Relaxed crystal structures

In8TeS7 (R3m), relaxed in r2SCAN+rVV10:
{"group": "R3m", "cell": {"a": 7.834, "c": 25.137}, "sites": [["In", "3a", 0, 0, 0], ["In", "9b", 0.5002, 0.4998, -0.0011], ["In", "3a", 0, 0, 0.1111], ["In", "9b", 0.4972, 0.5028, 0.1097], ["S", "3a", 0, 0, 0.6196], ["S", "9b", 0.4999, 0.5001, 0.6204], ["Te", "3a", 0, 0, 0.8387], ["S", "9b", 0.5004, 0.4996, 0.8225]]}

AgInS2 (R-3m), relaxed in r2SCAN+rVV10:
{"group": "R-3m", "cell": {"a": 3.82, "c": 22.43}, "sites": [["Ag", "3a", 0, 0, 0], ["In", "3b", 0, 0, 0.5], ["S", "6c", 0, 0, 0.1043]]}
